Relaxed structures: R-3m LiRhO2(0001) on C2/c BiVO4(110)

8 cells of LiRhO2(0001) on 2 of BiVO4(110), with [10-10] along [001]; the film is strained by +4.2% and −2.8% in the plane and −0.5% along its normal. The learned potential PET-MAD placed the film on the substrate, for up to three pairs of terminations. DFT then relaxed up to 6 Å on each side of the interface, with the rest of the substrate held and the rest of the film rigid, and the same atoms of each slab alone.

The interface (16 Bi, 32 Li, 128 O, 32 Rh and 16 V atoms), relaxed in r2SCAN+rVV10:
224
Lattice="5.1104 0 0 0.0016 12.6461 0 0 0 50.4" pbc="T T F"
O 2.999 3.998 6.937
O 0.445 10.321 6.937
Bi 1.324 2.122 7.171
Bi 3.88 8.445 7.171
O 4.467 6.286 7.35
O 1.913 12.609 7.35
O 4.568 1.022 7.813
O 2.014 7.345 7.813
V 3.949 4.812 8.013
V 1.394 11.135 8.013
O 0.271 3.776 8.308
O 2.827 10.099 8.308
O 2.407 2.218 9.022
O 4.963 8.541 9.022
V 3.817 1.169 9.313
V 1.262 7.492 9.313
O 3.133 5.037 9.552
O 0.578 11.36 9.552
O 0.594 6.094 10.08
O 3.15 12.417 10.08
O 5.006 1.76 10.348
O 2.451 8.083 10.348
Bi 1.328 3.891 10.408
Bi 3.884 10.214 10.408
Bi 1.304 0.146 11.658
Bi 3.86 6.469 11.658
O 2.586 2.226 11.773
O 0.032 8.549 11.773
O 4.549 4.168 12.001
O 1.995 10.491 12.001
O 1.994 5.145 12.433
O 4.55 11.468 12.433
V 3.836 2.811 12.79
V 1.282 9.134 12.79
O 0.003 1.681 13.081
O 2.559 8.004 13.081
O 2.558 0.281 13.677
O 0.004 6.604 13.677
V 1.281 5.473 13.968
V 3.837 11.796 13.968
O 3.123 3.14 14.325
O 0.569 9.463 14.325
O 0.568 4.116 14.757
O 3.124 10.439 14.757
O 2.558 6.018 15.001
O 0.004 12.341 15.001
Bi 1.28 1.78 15.132
Bi 3.836 8.103 15.132
Bi 3.835 4.433 16.306
Bi 1.281 10.756 16.306
O 2.557 0.195 16.438
O 0.003 6.518 16.438
O 4.548 2.097 16.681
O 1.993 8.42 16.681
O 1.992 3.074 17.113
O 4.548 9.397 17.113
V 3.834 0.74 17.47
V 1.28 7.063 17.47
O 2.557 5.932 17.761
O 0.003 12.255 17.761
O 0.002 4.533 18.357
O 2.558 10.856 18.357
V 1.279 3.402 18.648
V 3.835 9.725 18.648
O 3.121 1.069 19.005
O 0.567 7.392 19.005
O 0.566 2.032 19.388
O 3.112 8.36 19.378
O 2.554 3.924 19.693
O 0.006 10.239 19.689
Bi 3.85 6.081 19.789
Bi 1.291 12.394 19.808
Bi 3.817 2.391 20.991
Bi 1.223 8.725 21.008
O 0.102 4.467 21.103
O 2.594 10.815 21.183
O 4.558 0.06 21.424
O 2.007 6.419 21.427
O 4.512 7.44 21.641
O 1.994 1.09 21.685
V 1.335 5.011 22.153
V 3.846 11.351 22.215
O 5.108 10.21 22.431
O 2.693 3.946 22.454
O 5.072 2.475 23.131
V 1.245 1.323 23.246
V 3.777 7.615 23.224
O 2.511 8.8 23.24
O 0.586 5.262 23.67
O 3.116 11.598 23.793
O 3.12 6.243 24.082
O 0.583 12.611 24.057
O 2.441 1.963 24.242
O 5.015 8.049 24.235
Bi 3.848 4.088 24.471
Bi 1.33 10.483 24.532
Li 1.337 6.651 24.895
Li 3.875 0.269 25.14
Li 3.951 7.219 25.729
Li 1.462 2.291 25.783
O 4.825 2.398 26.543
O 2.307 3.952 26.536
O 4.788 5.59 26.55
O 2.21 7.162 26.633
O 2.285 0.802 26.674
O 4.765 8.728 26.73
O 2.225 10.334 26.654
O 4.789 11.891 26.666
Rh 0.517 3.998 27.613
Rh 3.046 5.565 27.648
Rh 0.51 0.807 27.676
Rh 3.096 2.395 27.669
Rh 0.481 7.156 27.706
Rh 3.022 8.731 27.712
Rh 0.468 10.307 27.716
Rh 3.057 11.89 27.712
O 1.329 2.442 28.714
O 3.905 4.006 28.701
O 1.31 5.531 28.723
O 3.875 0.827 28.768
O 3.818 7.129 28.753
O 1.262 8.717 28.789
O 3.841 10.292 28.79
O 1.29 11.905 28.777
Li 2.226 0.817 30.004
Li 4.793 2.409 29.994
Li 2.202 3.991 29.975
Li 4.769 5.548 29.99
Li 2.216 7.163 30.015
Li 4.768 8.774 30.022
Li 2.218 10.324 30.018
Li 4.782 11.921 30.016
O 0.586 0.822 31.259
O 3.141 2.403 31.259
O 0.587 3.983 31.259
O 3.142 5.564 31.259
O 0.587 7.145 31.259
O 3.142 8.726 31.259
O 0.587 10.306 31.259
O 3.143 11.887 31.259
Rh 3.946 0.822 32.33
Rh 1.391 2.402 32.33
Rh 3.947 3.983 32.33
Rh 1.392 5.564 32.33
Rh 3.947 7.145 32.33
Rh 1.392 8.726 32.33
Rh 3.948 10.306 32.33
Rh 1.393 11.887 32.33
O 2.197 0.822 33.403
O 4.753 2.402 33.403
O 2.198 3.983 33.403
O 4.753 5.564 33.403
O 2.198 7.145 33.403
O 4.753 8.726 33.403
O 2.199 10.306 33.403
O 4.754 11.887 33.403
Li 0.54 0.821 34.647
Li 3.095 2.402 34.647
Li 0.54 3.983 34.647
Li 3.096 5.564 34.647
Li 0.54 7.144 34.647
Li 3.096 8.725 34.647
Li 0.541 10.306 34.647
Li 3.096 11.887 34.647
O 3.993 0.822 35.892
O 1.438 2.403 35.892
O 3.993 3.983 35.892
O 1.438 5.564 35.892
O 3.994 7.145 35.892
O 1.439 8.726 35.892
O 3.994 10.306 35.892
O 1.439 11.887 35.892
Rh 2.243 0.822 36.964
Rh 4.798 2.402 36.964
Rh 2.243 3.983 36.964
Rh 4.799 5.564 36.964
Rh 2.244 7.145 36.964
Rh 4.799 8.726 36.964
Rh 2.244 10.306 36.964
Rh 4.8 11.887 36.964
O 0.494 0.822 38.036
O 3.049 2.402 38.036
O 0.494 3.983 38.036
O 3.05 5.564 38.036
O 0.495 7.145 38.036
O 3.05 8.726 38.036
O 0.495 10.306 38.036
O 3.05 11.887 38.036
Li 3.978 0.818 39.273
Li 1.404 2.407 39.255
Li 3.979 3.979 39.273
Li 1.405 5.569 39.255
Li 3.979 7.141 39.273
Li 1.405 8.73 39.255
Li 3.979 10.302 39.273
Li 1.406 11.892 39.255
O 2.361 0.822 40.515
O 4.86 2.405 40.489
O 2.361 3.983 40.515
O 4.86 5.566 40.489
O 2.362 7.145 40.515
O 4.861 8.728 40.489
O 2.362 10.306 40.515
O 4.861 11.889 40.489
Rh 0.591 0.824 41.544
Rh 0.592 3.986 41.544
Rh 0.592 7.147 41.544
Rh 0.592 10.308 41.544
Rh 3.128 2.404 41.604
Rh 3.128 5.566 41.604
Rh 3.129 8.727 41.604
Rh 3.129 11.889 41.604
O 1.366 2.404 42.618
O 1.366 5.566 42.618
O 1.366 8.727 42.618
O 1.367 11.889 42.618
O 3.989 0.822 42.69
O 3.989 3.984 42.69
O 3.989 7.145 42.69
O 3.99 10.307 42.69
Li 4.832 2.405 43.465
Li 4.833 5.566 43.465
Li 4.833 8.728 43.465
Li 4.834 11.889 43.465

The strained slab of R-3m LiRhO2(0001) alone (32 Li, 64 O and 32 Rh atoms), relaxed in r2SCAN+rVV10:
128
Lattice="5.1104 0 0 0.0016 12.6461 0 0 0 30.72" pbc="T T F"
Li 3.925 0.816 6.512
Li 3.926 3.977 6.512
Li 3.926 7.139 6.512
Li 3.927 10.3 6.512
O 4.743 2.396 7.307
O 4.743 5.558 7.307
O 4.744 8.719 7.307
O 4.744 11.881 7.307
O 2.256 0.815 7.371
O 2.256 3.977 7.372
O 2.257 7.138 7.371
O 2.257 10.3 7.371
Rh 0.493 0.815 8.386
Rh 3.028 2.396 8.431
Rh 0.493 3.977 8.386
Rh 3.029 5.557 8.431
Rh 0.493 7.138 8.386
Rh 3.029 8.719 8.431
Rh 0.494 10.3 8.386
Rh 3.03 11.88 8.431
O 3.863 0.815 9.489
O 1.263 2.396 9.467
O 3.863 3.976 9.489
O 1.264 5.558 9.467
O 3.864 7.138 9.489
O 1.264 8.719 9.467
O 3.864 10.299 9.489
O 1.264 11.88 9.467
Li 2.227 0.801 10.739
Li 4.756 2.392 10.713
Li 2.228 3.964 10.739
Li 4.756 5.556 10.713
Li 2.228 7.122 10.739
Li 4.756 8.719 10.713
Li 2.227 10.286 10.738
Li 4.756 11.879 10.712
O 0.58 0.812 11.973
O 3.135 2.393 11.973
O 0.581 3.974 11.973
O 3.136 5.554 11.973
O 0.581 7.135 11.973
O 3.136 8.716 11.973
O 0.581 10.297 11.973
O 3.137 11.877 11.973
Rh 3.941 0.812 13.045
Rh 1.386 2.393 13.045
Rh 3.941 3.974 13.045
Rh 1.386 5.554 13.045
Rh 3.941 7.135 13.045
Rh 1.386 8.716 13.045
Rh 3.942 10.297 13.045
Rh 1.387 11.877 13.045
O 2.191 0.812 14.118
O 4.747 2.393 14.118
O 2.192 3.973 14.118
O 4.747 5.554 14.118
O 2.192 7.135 14.118
O 4.748 8.716 14.118
O 2.193 10.297 14.118
O 4.748 11.877 14.118
Li 0.534 0.812 15.362
Li 3.089 2.392 15.362
Li 0.534 3.973 15.362
Li 3.09 5.554 15.362
Li 0.535 7.135 15.362
Li 3.09 8.716 15.362
Li 0.535 10.296 15.362
Li 3.09 11.877 15.362
O 3.987 0.812 16.607
O 1.432 2.393 16.607
O 3.987 3.974 16.607
O 1.432 5.554 16.607
O 3.988 7.135 16.607
O 1.433 8.716 16.607
O 3.988 10.297 16.607
O 1.433 11.877 16.607
Rh 2.237 0.812 17.678
Rh 4.793 2.393 17.678
Rh 2.238 3.974 17.678
Rh 4.793 5.554 17.678
Rh 2.238 7.135 17.678
Rh 4.793 8.716 17.678
Rh 2.238 10.297 17.678
Rh 4.794 11.877 17.678
O 0.488 0.812 18.751
O 3.043 2.393 18.751
O 0.488 3.973 18.751
O 3.044 5.554 18.751
O 0.489 7.135 18.751
O 3.044 8.716 18.751
O 0.489 10.297 18.751
O 3.045 11.877 18.751
Li 3.972 0.808 19.987
Li 1.398 2.397 19.97
Li 3.973 3.97 19.987
Li 1.399 5.559 19.97
Li 3.973 7.131 19.987
Li 1.399 8.72 19.97
Li 3.974 10.293 19.987
Li 1.4 11.882 19.97
O 2.355 0.812 21.23
O 4.854 2.395 21.203
O 2.355 3.974 21.23
O 4.854 5.557 21.203
O 2.356 7.135 21.23
O 4.855 8.718 21.203
O 2.356 10.297 21.23
O 4.855 11.88 21.203
Rh 0.585 0.814 22.259
Rh 3.122 2.394 22.319
Rh 0.586 3.976 22.259
Rh 3.122 5.556 22.319
Rh 0.586 7.137 22.259
Rh 3.123 8.717 22.319
Rh 0.587 10.299 22.259
Rh 3.123 11.879 22.319
O 1.36 2.395 23.332
O 1.36 5.556 23.332
O 1.36 8.718 23.332
O 1.361 11.879 23.332
O 3.983 0.813 23.405
O 3.983 3.974 23.405
O 3.983 7.136 23.405
O 3.984 10.297 23.405
Li 4.827 2.395 24.18
Li 4.827 5.557 24.18
Li 4.827 8.718 24.18
Li 4.828 11.88 24.18
